Relaxed crystal structures

Ba4Th3O10 (Pbca), relaxed in r2SCAN:
{"group": "Pbca", "cell": {"a": 6.376, "b": 6.403, "c": 31.619}, "sites": [["Ba", "8c", 0.9898, 0.0306, 0.071], ["Ba", "8c", -0.0102, 0.9632, 0.2092], ["Th", "4b", 0, 0.5, 0], ["Th", "8c", 0.0026, 0.4991, 0.1423], ["O", "8c", 0.0944, 0.4708, 0.0709], ["O", "8c", 0.7134, 0.2869, 0.0146], ["O", "8c", 0.7107, 0.2896, 0.1288], ["O", "8c", 0.2933, 0.7066, 0.1559], ["O", "8c", 0.914, 0.5368, 0.2127]]}

Ba4Sb3O10 (Cm), relaxed in r2SCAN:
{"group": "Cm", "cell": {"a": 30.706, "b": 5.983, "c": 6.037, "beta": 89.25}, "sites": [["Ba", "2a", 0.071, 0, 0.5], ["Ba", "2a", 0.9314, 0, 0.5078], ["Ba", "2a", 0.5699, 0, -0.0113], ["Ba", "2a", 0.431, 0, -0.0158], ["Ba", "2a", 0.2044, 0, 0.484], ["Ba", "2a", 0.7955, 0, 0.4952], ["Ba", "2a", 0.7038, 0, -0.0032], ["Ba", "2a", 0.296, 0, -0.0303], ["Sb", "2a", 0.0027, 0, 0.0041], ["Sb", "2a", 0.5047, 0, 0.4836], ["Sb", "2a", 0.6423, 0, 0.4961], ["Sb", "2a", 0.3559, 0, 0.4733], ["Sb", "2a", 0.1429, 0, -0.0091], ["Sb", "2a", 0.8558, 0, -0.0066], ["O", "4b", 0.0127, 0.2427, 0.246], ["O", "4b", 0.9959, 0.2385, 0.7755], ["O", "2a", 0.0659, 0, 0.9547], ["O", "2a", 0.9411, 0, 0.0765], ["O", "2a", 0.5744, 0, 0.524], ["O", "2a", 0.7082, 0, 0.478], ["O", "2a", 0.4193, 0, 0.432], ["O", "2a", 0.2894, 0, 0.4972], ["O", "4b", 0.1446, 0.2644, 0.7322], ["O", "4b", 0.1398, 0.2647, 0.2641], ["O", "4b", 0.8583, 0.264, 0.7051], ["O", "4b", 0.8497, 0.2601, 0.235], ["O", "2a", 0.2102, 0, -0.0017], ["O", "2a", 0.79, 0, 0.9699]]}

Ba4Ge3O10 (C2/c), relaxed in r2SCAN:
{"group": "C2/c", "cell": {"a": 10.571, "b": 5.881, "c": 18.606, "beta": 96.61}, "sites": [["Ba", "8f", 0.1996, 0.4633, 0.1761], ["Ba", "8f", 0.8484, 0.5015, 0.0469], ["Ge", "4e", 0, 0.8111, 0.25], ["Ge", "8f", 0.0311, 0.9914, 0.0974], ["O", "8f", 0.0867, 0.9949, 0.1962], ["O", "8f", 0.8883, 0.6463, 0.1978], ["O", "8f", 0.1229, 0.2107, 0.0675], ["O", "8f", 0.0789, 0.7236, 0.0712], ["O", "8f", 0.8691, 1.0534, 0.087]]}

Ba4Ti3O10 (C2/c), relaxed in r2SCAN:
{"group": "C2/c", "cell": {"a": 10.683, "b": 5.913, "c": 18.955, "beta": 97.37}, "sites": [["Ba", "8f", 0.2008, 0.4634, 0.1732], ["Ba", "8f", 0.8476, 0.5002, 0.0449], ["Ti", "4e", 0, 0.818, 0.25], ["Ti", "8f", 0.0339, 0.9903, 0.0995], ["O", "8f", 0.1002, 0.9978, 0.1986], ["O", "8f", 0.8956, 0.6458, 0.1933], ["O", "8f", 0.1251, 0.2097, 0.0654], ["O", "8f", 0.0777, 0.7175, 0.0694], ["O", "8f", 0.868, 0.057, 0.0865]]}

Ba4Sn3O10 (C2/c), relaxed in r2SCAN:
{"group": "C2/c", "cell": {"a": 11.212, "b": 6.156, "c": 18.778, "beta": 98.15}, "sites": [["Ba", "8f", 0.2057, 0.449, 0.1734], ["Ba", "8f", 0.8475, 0.5002, 0.0456], ["Sn", "4e", 0, 0.8009, 0.25], ["Sn", "8f", 0.03, 0.9885, 0.0929], ["O", "8f", 0.0979, 1.0034, 0.1992], ["O", "8f", 0.8748, 0.6327, 0.1938], ["O", "8f", 0.1365, 0.2037, 0.0598], ["O", "8f", 0.0696, 0.6894, 0.0724], ["O", "8f", 0.8619, 0.0758, 0.0874]]}

Ba4Ge3O10 (C2/c), relaxed in r2SCAN:
{"group": "C2/c", "cell": {"a": 5.82, "b": 10.748, "c": 19.169, "beta": 105.97}, "sites": [["Ba", "8f", 0.1581, 0.675, 0.1744], ["Ba", "8f", 0.5502, 0.8394, 0.0473], ["Ge", "4e", 0, 0.9255, 0.25], ["Ge", "8f", 0.0789, 0.0122, 0.0995], ["O", "8f", 0.1281, 0.0341, 0.1991], ["O", "8f", 0.7805, 0.8337, 0.1946], ["O", "8f", 0.2834, 0.1101, 0.0764], ["O", "8f", 0.7856, 0.0649, 0.0677], ["O", "8f", 0.122, 0.8553, 0.0845]]}

Ba4Ge3O10 (P2/c), relaxed in r2SCAN:
{"group": "P2/c", "cell": {"a": 9.349, "b": 5.849, "c": 10.528, "beta": 98.51}, "sites": [["Ba", "4g", 0.3514, 0.2461, 0.4596], ["Ba", "4g", 0.0914, 0.2513, 0.0969], ["Ge", "2f", 0.5, 0.5553, 0.25], ["Ge", "4g", 0.1946, 0.7484, 0.2828], ["O", "4g", 0.394, 0.7451, 0.3329], ["O", "4g", 0.3922, 0.3928, 0.1359], ["O", "4g", 0.1434, 0.9881, 0.3619], ["O", "4g", 0.1406, 0.4941, 0.3475], ["O", "4g", 0.1599, 0.7766, 0.1169]]}

Ba4Ge3O10 (C2), relaxed in r2SCAN:
{"group": "C2", "cell": {"a": 10.519, "b": 5.863, "c": 9.342, "beta": 96.73}, "sites": [["Ba", "4c", 0.2002, 0.463, 0.3529], ["Ba", "4c", 0.8478, 0.4984, 0.0928], ["Ge", "2b", 0, 0.8068, 0.5], ["Ge", "4c", 0.0314, 0.9897, 0.1954], ["O", "4c", 0.0865, 0.9918, 0.3929], ["O", "4c", 0.889, 0.6409, 0.3944], ["O", "4c", 0.1171, 0.219, 0.1375], ["O", "4c", 0.0876, 0.728, 0.1418], ["O", "4c", 0.8674, 0.0372, 0.1716]]}

Ba4Ge3O10 (C2/c), relaxed in PBEsol:
{"group": "C2/c", "cell": {"a": 10.524, "b": 5.845, "c": 18.445, "beta": 96.55}, "sites": [["Ba", "8f", 0.2, 0.4618, 0.1759], ["Ba", "8f", 0.8491, 0.5019, 0.0474], ["Ge", "4e", 0, 0.811, 0.25], ["Ge", "8f", 0.0314, 0.9912, 0.0969], ["O", "8f", 0.0899, 0.9971, 0.1967], ["O", "8f", 0.8873, 0.6451, 0.1969], ["O", "8f", 0.1257, 0.2106, 0.0664], ["O", "8f", 0.0781, 0.7188, 0.0709], ["O", "8f", 0.8685, 0.0578, 0.0875]]}

Ba4Ge3O10 (C2/c), relaxed in r2SCAN:
{"group": "C2/c", "cell": {"a": 10.546, "b": 5.872, "c": 37.283, "beta": 96.68}, "sites": [["Ba", "8f", 0.1996, 0.4643, 0.088], ["Ba", "8f", 0.8482, 0.5015, 0.0234], ["Ba", "8f", 0.7999, 0.4656, 0.1617], ["Ba", "8f", 0.1522, 0.5019, 0.2268], ["Ge", "8f", 0.0002, 0.8107, 0.125], ["Ge", "8f", 0.0313, 0.9911, 0.0487], ["Ge", "8f", 0.9689, 0.9935, 0.2012], ["O", "8f", 0.0879, 0.9929, 0.0981], ["O", "8f", 0.8882, 0.6471, 0.0987], ["O", "8f", 0.1232, 0.2111, 0.0338], ["O", "8f", 0.0792, 0.7235, 0.0355], ["O", "8f", 0.8691, 0.0535, 0.0435], ["O", "8f", 0.9146, 0.9971, 0.1517], ["O", "8f", 0.1107, 0.6436, 0.1512], ["O", "8f", 0.8831, 0.2224, 0.2157], ["O", "8f", 0.9125, 0.7319, 0.2145], ["O", "8f", 0.1326, 0.0404, 0.2071]]}

Ba4Ge3O10 (C2), relaxed in r2SCAN:
{"group": "C2", "cell": {"a": 10.556, "b": 5.875, "c": 27.944, "beta": 96.65}, "sites": [["Ba", "4c", 0.8009, 0.5367, 0.0493], ["Ba", "4c", 0.1522, 0.4982, 0.1354], ["Ba", "4c", 0.2, 0.464, 0.2839], ["Ba", "4c", 0.8487, 0.5013, 0.1978], ["Ba", "4c", 0.7998, 0.4653, 0.3822], ["Ba", "4c", 0.1521, 0.5018, 0.469], ["Ge", "2a", 0, 0.1882, 0], ["Ge", "4c", 0.9695, 0.0084, 0.1018], ["Ge", "4c", 0.0004, 0.8101, 0.3333], ["Ge", "4c", 0.0317, 0.9908, 0.2316], ["Ge", "4c", 0.9688, 0.9933, 0.4349], ["O", "4c", 0.9136, 0.0042, 0.0359], ["O", "4c", 0.1118, 0.3532, 0.0348], ["O", "4c", 0.8776, 0.7889, 0.1217], ["O", "4c", 0.9215, 0.2763, 0.1192], ["O", "4c", 0.1316, 0.9467, 0.1088], ["O", "4c", 0.0881, 0.9924, 0.2974], ["O", "4c", 0.8884, 0.6468, 0.2982], ["O", "4c", 0.1236, 0.2106, 0.2118], ["O", "4c", 0.0796, 0.7231, 0.2139], ["O", "4c", 0.8697, 0.0533, 0.2246], ["O", "4c", 0.9147, 0.9966, 0.3689], ["O", "4c", 0.1108, 0.6432, 0.3683], ["O", "4c", 0.8831, 0.222, 0.4542], ["O", "4c", 0.9126, 0.7317, 0.4526], ["O", "4c", 0.1324, 0.0403, 0.4427]]}
